Relaxed structures from a DFT study of Ge on Ga's site at the threading edge (a-type) dislocation in GaN (P63mc)

They can include metastable forms and reference structures, such as a clean host or a free molecule. Learned potentials proposed many of the starting structures, and made any amorphous part.

The defect in the dipole's cell (Ga339GeN340, charge +1), relaxed in r2SCAN:
680
Lattice="27.1054 0 -0.0001 1.511 27.6512 -0.0001 0 0 10.3674" pbc="T T T"
Ga 26.248 1.754 -0.001
Ga 7.867 4.753 -0.001
Ga 17.974 9.806 0.001
Ga 21.075 9.77 0.001
Ga 24.167 9.848 0.002
Ga 14.91 9.944 -0.001
Ga 27.196 10.044 0
Ga 19.519 12.54 0.003
Ga 22.581 12.56 0.005
Ga 16.496 12.692 0
Ga 25.59 12.763 0.002
Ga 1.446 13.056 -0.001
Ga 21.039 15.25 0.001
Ga 18.05 15.418 0.001
Ga 24.021 15.462 0.004
Ga 15.078 15.665 0
Ga 26.984 15.766 0.004
Ga 12.081 15.865 0
Ga 2.898 15.973 0.003
Ga 9.048 16.016 0
Ga 5.971 16.056 0
Ga 16.731 18.418 0.004
Ga 25.334 18.478 0.009
Ga 13.701 18.608 0.002
Ga 1.274 18.684 0.006
Ga 10.625 18.748 0.002
Ga 4.379 18.796 0.003
Ga 7.508 18.816 0.001
Ga 26.504 21.338 0.001
Ga 2.656 21.49 0.001
Ga 9.118 21.543 -0.001
Ga 5.893 21.558 0
Ga 21.026 23.704 0.006
Ga 17.52 23.903 0.004
Ga 24.549 23.918 0.003
Ga 14.141 24.081 0
Ga 27.952 24.104 0.002
Ga 4.199 24.244 0
Ga 7.507 24.285 -0.001
Ga 19.343 26.497 0
Ga 22.719 26.497 0
Ga 15.938 26.666 0.001
Ga 26.141 26.667 0.002
Ga 2.444 26.843 0.001
Ga 12.552 26.841 0
N 5.212 7.796 1.949
N 6.781 7.808 1.95
N 17.979 9.817 1.946
N 21.079 9.78 1.945
N 24.171 9.86 1.945
N 14.908 9.957 1.946
N 11.879 10.148 1.943
N 27.21 10.057 1.943
N 3.035 10.377 1.923
N 8.943 10.42 1.922
N 5.988 10.651 1.898
N 19.529 12.562 1.939
N 22.574 12.583 1.939
N 16.506 12.707 1.941
N 25.578 12.783 1.942
N 13.512 12.919 1.944
N 1.435 13.069 1.937
N 10.535 13.139 1.937
N 4.437 13.295 1.929
N 7.527 13.316 1.928
N 21.044 15.295 1.924
N 18.052 15.429 1.934
N 24.013 15.488 1.937
N 15.088 15.689 1.944
N 26.971 15.785 1.944
N 12.091 15.883 1.942
N 2.884 15.992 1.941
N 9.059 16.034 1.939
N 5.97 16.071 1.939
N 19.583 18.093 1.914
N 22.483 18.173 1.94
N 16.703 18.444 1.943
N 25.361 18.494 1.946
N 13.69 18.624 1.945
N 1.282 18.697 1.947
N 4.382 18.803 1.946
N 7.511 18.823 1.945
N 10.626 18.759 1.945
N 18.612 21.154 1.936
N 15.496 21.304 1.948
N 19.522 1.529 1.963
N 16.194 1.587 1.964
N 22.857 1.571 1.964
N 12.819 1.746 1.963
N 26.248 1.722 1.964
N 2.558 1.908 1.966
N 9.422 1.925 1.966
N 5.994 2.086 1.973
N 17.882 4.278 1.958
N 21.165 4.263 1.958
N 24.472 4.333 1.959
N 14.587 4.372 1.959
N 0.729 4.493 1.962
N 11.243 4.535 1.962
N 4.167 4.706 1.97
N 7.818 4.726 1.971
N 19.525 7.009 1.953
N 22.734 7.03 1.953
N 16.324 7.075 1.953
N 25.955 7.144 1.953
N 13.121 7.214 1.954
N 2.092 7.361 1.951
N 9.893 7.414 1.951
N 23.403 21.118 1.968
N 26.562 21.339 1.953
N 12.319 21.449 1.952
N 2.672 21.483 1.954
N 9.115 21.538 1.953
N 5.897 21.551 1.953
N 21.032 23.628 1.985
N 17.516 23.883 1.97
N 24.544 23.876 1.971
N 14.138 24.063 1.961
N 27.951 24.077 1.963
N 4.196 24.222 1.961
N 10.809 24.211 1.96
N 7.507 24.268 1.96
N 19.352 26.458 1.971
N 22.713 26.454 1.972
N 15.942 26.636 1.966
N 26.135 26.627 1.966
N 2.44 26.81 1.964
N 12.555 26.815 1.963
N 5.83 26.966 1.966
N 9.18 26.967 1.965
Ga 19.83 19.879 2.536
Ge 22.093 19.931 2.498
Ga 17.85 0.677 2.591
Ga 21.193 0.673 2.591
Ga 14.471 0.83 2.592
Ga 24.584 0.821 2.592
Ga 0.888 1 2.593
Ga 11.084 1.006 2.592
Ga 4.308 1.171 2.59
Ga 7.68 1.173 2.59
Ga 16.217 3.439 2.59
Ga 19.521 3.381 2.591
Ga 22.831 3.422 2.591
Ga 12.881 3.59 2.59
Ga 26.186 3.563 2.591
Ga 2.483 3.75 2.595
Ga 9.498 3.77 2.595
Ga 5.995 3.967 2.596
Ga 17.908 6.123 2.591
Ga 21.136 6.106 2.591
Ga 14.685 6.217 2.59
Ga 24.375 6.175 2.591
Ga 0.53 6.331 2.589
Ga 11.449 6.378 2.589
Ga 3.819 6.531 2.59
Ga 8.175 6.554 2.591
Ga 19.52 8.847 2.594
Ga 16.401 8.916 2.594
Ga 22.651 8.866 2.595
Ga 25.759 8.979 2.595
Ga 13.323 9.058 2.594
Ga 1.701 9.186 2.595
Ga 10.292 9.247 2.594
Ga 4.612 9.553 2.587
Ga 7.379 9.571 2.587
Ga 17.979 11.646 2.594
Ga 21.059 11.604 2.595
Ga 24.134 11.687 2.596
Ga 14.945 11.798 2.593
Ga 27.152 11.897 2.592
Ga 11.947 11.998 2.59
Ga 3.009 12.197 2.591
Ga 8.974 12.241 2.59
Ga 5.989 12.407 2.589
Ga 19.512 14.371 2.595
Ga 22.579 14.389 2.598
Ga 16.497 14.535 2.592
Ga 25.582 14.608 2.594
Ga 13.524 14.766 2.59
Ga 1.44 14.896 2.593
Ga 10.53 14.97 2.59
Ga 4.448 15.098 2.593
Ga 7.508 15.12 2.592
Ga 21.033 17.066 2.593
Ga 18.048 17.236 2.591
Ga 24.028 17.289 2.603
Ga 15.129 17.532 2.592
Ga 26.946 17.615 2.598
Ga 12.116 17.719 2.591
Ga 2.865 17.813 2.595
Ga 5.954 17.891 2.592
Ga 9.054 17.857 2.591
Ga 16.971 20.268 2.589
Ga 25.094 20.297 2.603
Ga 13.857 20.455 2.586
Ga 28.222 20.519 2.591
Ga 4.308 20.629 2.59
Ga 10.692 20.589 2.588
Ga 7.505 20.651 2.589
Ga 19.153 22.929 2.599
Ga 22.893 22.953 2.605
Ga 15.758 23.126 2.587
Ga 26.32 23.157 2.594
Ga 2.564 23.312 2.59
Ga 12.431 23.281 2.588
Ga 5.865 23.385 2.59
Ga 9.144 23.373 2.589
Ga 21.029 25.552 2.591
Ga 17.597 25.724 2.592
Ga 24.47 25.726 2.592
Ga 14.204 25.9 2.591
Ga 27.886 25.912 2.593
Ga 4.168 26.063 2.591
Ga 7.506 26.112 2.59
Ga 10.836 26.054 2.59
N 17.913 6.127 4.544
N 21.129 6.113 4.544
N 14.711 6.217 4.543
N 24.349 6.181 4.543
N 0.448 6.322 4.539
N 11.534 6.365 4.54
N 3.562 6.489 4.519
N 8.438 6.51 4.52
N 19.517 8.843 4.538
N 16.404 8.907 4.537
N 22.644 8.863 4.538
N 13.342 9.043 4.535
N 25.742 8.969 4.535
N 1.662 9.167 4.53
N 10.334 9.224 4.531
N 4.54 9.538 4.499
N 7.454 9.556 4.5
N 17.97 11.633 4.533
N 21.058 11.595 4.534
N 24.141 11.674 4.534
N 14.94 11.784 4.534
N 27.158 11.882 4.533
N 11.944 11.979 4.534
N 3.005 12.193 4.522
N 8.98 12.235 4.522
N 5.99 12.372 4.51
N 19.504 14.352 4.525
N 22.591 14.372 4.528
N 16.496 14.529 4.531
N 25.591 14.598 4.532
N 13.52 14.749 4.535
N 1.445 14.889 4.532
N 10.525 14.959 4.531
N 4.454 15.083 4.527
N 7.501 15.104 4.527
N 21.046 17.016 4.503
N 18.09 17.247 4.519
N 23.998 17.289 4.525
N 15.154 17.52 4.537
N 26.923 17.611 4.54
N 12.124 17.71 4.538
N 2.857 17.806 4.537
N 9.051 17.849 4.536
N 5.95 17.886 4.536
N 20.256 19.855 4.525
N 21.831 19.867 4.487
N 17.143 20.252 4.545
N 13.91 20.452 4.547
N 28.176 20.521 4.549
N 4.293 20.634 4.546
N 10.706 20.59 4.545
N 7.503 20.655 4.544
N 17.847 0.696 4.558
N 21.196 0.695 4.558
N 24.584 0.849 4.555
N 14.472 0.851 4.555
N 0.886 1.028 4.557
N 11.086 1.028 4.556
N 4.312 1.204 4.561
N 7.676 1.204 4.561
N 19.52 3.395 4.552
N 22.829 3.441 4.551
N 16.218 3.454 4.551
N 12.889 3.603 4.551
N 26.177 3.583 4.552
N 2.47 3.765 4.559
N 9.513 3.78 4.559
N 5.995 4.026 4.572
N 24.939 20.301 4.551
N 19.21 22.938 4.569
N 22.859 22.952 4.569
N 15.785 23.13 4.557
N 26.296 23.168 4.56
N 2.554 23.329 4.554
N 12.441 23.293 4.552
N 5.862 23.4 4.551
N 9.145 23.386 4.55
N 21.032 25.574 4.568
N 17.605 25.74 4.559
N 24.466 25.751 4.558
N 14.209 25.919 4.556
N 27.881 25.938 4.557
N 4.169 26.09 4.556
N 7.505 26.133 4.555
N 10.834 26.077 4.556
Ga 4.886 7.714 5.083
Ga 7.112 7.73 5.085
Ga 16.188 1.615 5.182
Ga 19.521 1.555 5.182
Ga 22.86 1.604 5.182
Ga 12.819 1.771 5.182
Ga 26.248 1.754 5.182
Ga 2.556 1.935 5.182
Ga 9.426 1.948 5.182
Ga 5.995 2.122 5.179
Ga 17.882 4.293 5.18
Ga 21.163 4.28 5.18
Ga 14.592 4.386 5.178
Ga 24.466 4.353 5.179
Ga 0.711 4.508 5.176
Ga 11.262 4.546 5.176
Ga 4.122 4.735 5.183
Ga 7.867 4.753 5.183
Ga 19.523 7.013 5.181
Ga 22.721 7.034 5.181
Ga 16.334 7.076 5.18
Ga 25.912 7.144 5.179
Ga 13.167 7.211 5.177
Ga 1.947 7.351 5.178
Ga 10.043 7.402 5.178
Ga 17.974 9.806 5.184
Ga 21.075 9.77 5.185
Ga 24.167 9.848 5.186
Ga 14.91 9.944 5.183
Ga 27.196 10.044 5.184
Ga 11.896 10.132 5.182
Ga 3.014 10.374 5.178
Ga 8.969 10.416 5.177
Ga 5.991 10.574 5.165
Ga 19.52 12.54 5.188
Ga 22.582 12.56 5.19
Ga 16.496 12.692 5.184
Ga 25.591 12.762 5.186
Ga 13.501 12.897 5.182
Ga 1.447 13.056 5.183
Ga 10.528 13.125 5.181
Ga 4.454 13.265 5.181
Ga 7.516 13.287 5.181
Ga 21.041 15.249 5.194
Ga 18.052 15.418 5.187
Ga 24.024 15.458 5.193
Ga 15.079 15.665 5.184
Ga 26.985 15.765 5.188
Ga 12.081 15.865 5.184
Ga 2.899 15.973 5.186
Ga 9.048 16.016 5.184
Ga 5.971 16.056 5.184
Ga 19.649 18.083 5.196
Ga 22.429 18.095 5.195
Ga 16.733 18.417 5.191
Ga 25.339 18.474 5.203
Ga 13.702 18.607 5.187
Ga 1.276 18.684 5.191
Ga 10.626 18.748 5.185
Ga 4.38 18.796 5.187
Ga 7.509 18.816 5.185
Ga 18.839 21.125 5.193
Ga 23.246 21.147 5.192
Ga 15.573 21.291 5.184
Ga 26.511 21.337 5.191
Ga 12.34 21.449 5.183
Ga 2.658 21.49 5.185
Ga 9.119 21.543 5.183
Ga 5.894 21.558 5.184
Ga 21.028 23.705 5.198
Ga 17.52 23.904 5.192
Ga 24.552 23.921 5.195
Ga 14.141 24.08 5.184
Ga 27.953 24.104 5.187
Ga 4.199 24.244 5.184
Ga 10.808 24.229 5.183
Ga 7.507 24.285 5.183
Ga 19.344 26.497 5.184
Ga 22.72 26.497 5.185
Ga 15.938 26.666 5.185
Ga 26.142 26.667 5.186
Ga 2.444 26.843 5.185
Ga 12.552 26.841 5.183
Ga 5.836 26.994 5.182
Ga 9.176 26.993 5.182
N 19.522 1.531 7.147
N 16.193 1.588 7.148
N 22.857 1.573 7.148
N 12.819 1.746 7.147
N 26.249 1.724 7.147
N 2.559 1.909 7.15
N 9.422 1.925 7.15
N 17.882 4.279 7.142
N 21.165 4.264 7.142
N 24.473 4.334 7.143
N 14.587 4.372 7.143
N 0.73 4.494 7.146
N 11.243 4.535 7.146
N 19.525 7.01 7.136
N 22.734 7.031 7.137
N 16.323 7.075 7.137
N 25.955 7.144 7.137
N 13.121 7.214 7.138
N 2.092 7.361 7.134
N 9.893 7.414 7.135
N 5.212 7.796 7.133
N 6.781 7.808 7.133
N 17.978 9.817 7.129
N 21.079 9.78 7.129
N 24.171 9.86 7.129
N 14.907 9.957 7.13
N 11.879 10.148 7.127
N 27.211 10.056 7.126
N 3.035 10.377 7.106
N 8.943 10.42 7.106
N 5.988 10.651 7.082
N 19.528 12.562 7.122
N 22.574 12.583 7.123
N 16.505 12.708 7.125
N 25.581 12.779 7.125
N 13.511 12.919 7.127
N 1.435 13.069 7.121
N 10.534 13.139 7.12
N 4.438 13.295 7.112
N 7.527 13.316 7.112
N 21.039 15.296 7.112
N 18.05 15.431 7.119
N 24.022 15.477 7.124
N 15.087 15.688 7.128
N 26.973 15.785 7.128
N 12.09 15.883 7.126
N 2.886 15.992 7.124
N 9.059 16.034 7.123
N 5.97 16.071 7.123
N 19.576 18.113 7.104
N 22.487 18.136 7.099
N 16.697 18.443 7.127
N 25.364 18.499 7.136
N 13.688 18.624 7.128
N 1.284 18.697 7.131
N 4.383 18.803 7.13
N 7.511 18.823 7.129
N 10.625 18.759 7.129
N 18.596 21.153 7.117
N 23.461 21.172 7.116
N 15.496 21.301 7.134
N 26.577 21.341 7.14
N 12.318 21.449 7.135
N 2.677 21.484 7.138
N 9.115 21.538 7.136
N 5.898 21.552 7.137
N 14.138 24.063 7.145
N 27.954 24.08 7.147
N 4.198 24.223 7.145
N 10.809 24.211 7.144
N 7.507 24.269 7.144
N 15.942 26.637 7.149
N 26.139 26.634 7.15
N 2.441 26.812 7.148
N 12.555 26.815 7.147
N 5.83 26.967 7.149
N 9.18 26.968 7.149
N 5.995 2.086 7.156
N 4.167 4.706 7.154
N 7.818 4.726 7.155
N 21.033 23.638 7.172
N 17.515 23.885 7.155
N 24.554 23.898 7.158
N 19.352 26.46 7.155
N 22.714 26.46 7.155
Ga 19.911 19.934 7.696
Ga 22.139 19.956 7.687
Ga 17.85 0.678 7.774
Ga 21.193 0.676 7.775
Ga 14.471 0.83 7.775
Ga 24.586 0.825 7.776
Ga 0.889 1.001 7.777
Ga 11.084 1.006 7.776
Ga 4.309 1.171 7.774
Ga 7.68 1.173 7.773
Ga 16.217 3.44 7.774
Ga 19.52 3.382 7.774
Ga 22.831 3.423 7.774
Ga 12.88 3.59 7.774
Ga 26.186 3.565 7.775
Ga 2.484 3.751 7.779
Ga 9.498 3.77 7.778
Ga 5.995 3.967 7.779
Ga 17.908 6.123 7.775
Ga 21.136 6.107 7.775
Ga 14.685 6.217 7.774
Ga 24.375 6.176 7.774
Ga 0.53 6.331 7.773
Ga 11.449 6.378 7.772
Ga 3.82 6.531 7.774
Ga 8.175 6.554 7.775
Ga 19.52 8.847 7.778
Ga 16.401 8.916 7.777
Ga 22.651 8.867 7.778
Ga 25.759 8.979 7.779
Ga 13.323 9.058 7.777
Ga 1.702 9.186 7.779
Ga 10.292 9.247 7.778
Ga 4.612 9.553 7.771
Ga 7.379 9.57 7.77
Ga 17.979 11.647 7.778
Ga 21.058 11.605 7.779
Ga 24.134 11.687 7.779
Ga 14.944 11.799 7.776
Ga 27.154 11.895 7.776
Ga 11.946 11.998 7.774
Ga 3.009 12.197 7.774
Ga 8.974 12.241 7.773
Ga 5.989 12.406 7.773
Ga 19.511 14.373 7.778
Ga 22.577 14.393 7.78
Ga 16.497 14.537 7.775
Ga 25.586 14.605 7.779
Ga 13.524 14.766 7.774
Ga 1.442 14.897 7.777
Ga 10.53 14.969 7.774
Ga 4.449 15.098 7.777
Ga 7.509 15.12 7.776
Ga 21.038 17.087 7.766
Ga 18.053 17.245 7.773
Ga 24.017 17.289 7.779
Ga 15.128 17.532 7.776
Ga 26.944 17.617 7.781
Ga 12.115 17.719 7.774
Ga 2.865 17.813 7.778
Ga 5.955 17.891 7.776
Ga 9.053 17.857 7.775
Ga 16.98 20.264 7.773
Ga 25.084 20.314 7.779
Ga 1.121 20.519 7.775
Ga 13.857 20.455 7.77
Ga 4.31 20.629 7.774
Ga 10.692 20.589 7.772
Ga 7.505 20.651 7.773
Ga 19.157 22.921 7.779
Ga 22.904 22.939 7.778
Ga 15.759 23.124 7.77
Ga 26.321 23.161 7.774
Ga 2.565 23.313 7.774
Ga 12.432 23.281 7.771
Ga 5.866 23.385 7.773
Ga 9.144 23.373 7.772
Ga 21.031 25.553 7.775
Ga 17.597 25.724 7.775
Ga 24.473 25.736 7.777
Ga 14.204 25.899 7.774
Ga 27.887 25.914 7.776
Ga 4.169 26.064 7.774
Ga 7.506 26.112 7.773
Ga 10.836 26.054 7.773
N 17.847 0.696 9.742
N 21.196 0.696 9.742
N 24.584 0.849 9.74
N 14.472 0.851 9.739
N 0.886 1.028 9.741
N 11.086 1.028 9.74
N 4.312 1.204 9.745
N 7.676 1.204 9.745
N 19.52 3.396 9.735
N 22.829 3.441 9.735
N 16.218 3.454 9.735
N 12.889 3.603 9.735
N 26.177 3.583 9.736
N 2.47 3.765 9.743
N 9.513 3.78 9.743
N 17.913 6.127 9.728
N 21.129 6.113 9.728
N 14.711 6.217 9.726
N 24.349 6.181 9.727
N 0.448 6.322 9.723
N 11.534 6.365 9.723
N 3.562 6.49 9.703
N 8.438 6.51 9.704
N 19.517 8.843 9.722
N 16.404 8.907 9.721
N 22.644 8.863 9.721
N 13.342 9.042 9.719
N 25.742 8.969 9.719
N 1.662 9.167 9.714
N 10.334 9.224 9.715
N 4.54 9.539 9.683
N 7.454 9.556 9.683
N 17.97 11.633 9.717
N 21.058 11.595 9.718
N 24.141 11.674 9.717
N 14.939 11.783 9.718
N 27.158 11.883 9.717
N 11.944 11.979 9.718
N 3.004 12.193 9.706
N 8.98 12.235 9.706
N 5.99 12.372 9.694
N 19.502 14.35 9.71
N 22.59 14.371 9.711
N 16.494 14.528 9.715
N 25.59 14.6 9.718
N 13.519 14.748 9.719
N 1.444 14.89 9.716
N 10.524 14.959 9.715
N 4.453 15.083 9.711
N 7.501 15.104 9.711
N 21.043 17.016 9.689
N 18.084 17.245 9.703
N 23.988 17.294 9.713
N 15.151 17.52 9.721
N 26.92 17.612 9.724
N 12.122 17.71 9.722
N 2.856 17.807 9.721
N 9.05 17.849 9.72
N 5.949 17.886 9.72
N 20.244 19.859 9.748
N 21.81 19.872 9.749
N 17.137 20.254 9.732
N 24.926 20.308 9.741
N 13.908 20.452 9.731
N 28.174 20.521 9.734
N 4.292 20.634 9.73
N 10.705 20.59 9.729
N 7.502 20.655 9.728
N 15.784 23.131 9.74
N 26.296 23.17 9.743
N 2.553 23.329 9.738
N 12.441 23.294 9.736
N 5.862 23.4 9.735
N 9.145 23.386 9.734
N 17.604 25.741 9.744
N 24.466 25.752 9.745
N 14.208 25.92 9.739
N 27.881 25.938 9.741
N 4.169 26.09 9.74
N 7.505 26.133 9.738
N 10.834 26.077 9.739
N 5.995 4.026 9.755
N 19.207 22.939 9.751
N 22.86 22.951 9.756
N 21.032 25.575 9.752
Ga 4.886 7.714 10.267
Ga 7.112 7.73 10.268
Ga 5.991 10.575 10.349
Ga 16.188 1.615 10.365
Ga 19.521 1.555 10.366
Ga 22.86 1.604 10.366
Ga 12.819 1.771 10.365
Ga 2.556 1.935 10.366
Ga 9.426 1.948 10.365
Ga 5.995 2.122 10.363
Ga 17.882 4.293 10.364
Ga 21.163 4.28 10.364
Ga 14.592 4.386 10.362
Ga 24.466 4.353 10.363
Ga 0.711 4.508 10.36
Ga 11.262 4.546 10.359
Ga 4.122 4.735 10.366
Ga 19.523 7.013 10.365
Ga 22.721 7.034 10.364
Ga 16.334 7.075 10.363
Ga 25.912 7.145 10.362
Ga 13.167 7.211 10.361
Ga 1.947 7.351 10.362
Ga 10.043 7.402 10.361
Ga 11.896 10.132 10.366
Ga 3.014 10.374 10.361
Ga 8.969 10.416 10.36
Ga 13.501 12.897 10.366
Ga 10.527 13.125 10.365
Ga 4.454 13.265 10.365
Ga 7.515 13.287 10.364
Ga 19.642 18.089 10.359
Ga 22.417 18.115 10.358
Ga 18.841 21.12 10.365
Ga 23.211 21.137 10.354
Ga 15.571 21.292 10.364
Ga 12.338 21.45 10.366
Ga 10.807 24.229 10.366
Ga 5.835 26.994 10.366
Ga 9.175 26.993 10.365
